Relaxed structures: Fm-3m ZrC(100) on Fm-3m HfN(100)

1 cell of ZrC(100) on 1 of HfN(100), with [01-1] along [011]; the film is strained by −4.1% and −4.1% in the plane and +1.5% along its normal. The learned potential PET-MAD placed the film on the substrate, for up to three pairs of terminations. DFT then relaxed up to 6 Å on each side of the interface, with the rest of the substrate held and the rest of the film rigid, and the same atoms of each slab alone.

The interface (5 C, 6 Hf, 6 N and 5 Zr atoms), relaxed in r2SCAN+rVV10:
22
Lattice="3.192 0 0 0 3.192 0 0 0 38.4" pbc="T T F"
N 0.007 0 7.561
Hf 1.601 1.596 7.762
N 1.6 1.595 9.9
Hf 0.002 3.191 9.921
N 0 0 12.173
Hf 1.596 1.596 12.173
Hf 0 0 14.439
N 1.596 1.596 14.387
Hf 1.595 1.596 16.624
N 3.191 0 16.73
N 1.594 1.597 18.915
Hf 3.19 0.001 19.015
C 3.191 0.001 21.236
Zr 1.595 1.597 21.371
Zr 3.191 0.001 23.726
C 1.595 1.597 23.67
C 3.191 0.001 26.09
Zr 1.595 1.597 26.09
Zr 3.189 0.002 28.442
C 1.592 1.596 28.494
Zr 1.593 1.596 30.786
C 3.189 3.191 30.876

The strained slab of Fm-3m ZrC(100) alone (5 C and 5 Zr atoms), relaxed in r2SCAN+rVV10:
10
Lattice="3.192 0 0 0 3.192 0 0 0 23.04" pbc="T T F"
C 0 0 6.756
Zr 1.596 1.597 6.801
Zr 0 0.001 9.137
C 1.596 1.597 9.112
C 0 0.001 11.52
Zr 1.596 1.597 11.52
Zr 3.191 0.002 13.872
C 1.593 1.596 13.923
Zr 1.594 1.596 16.216
C 3.191 3.191 16.306
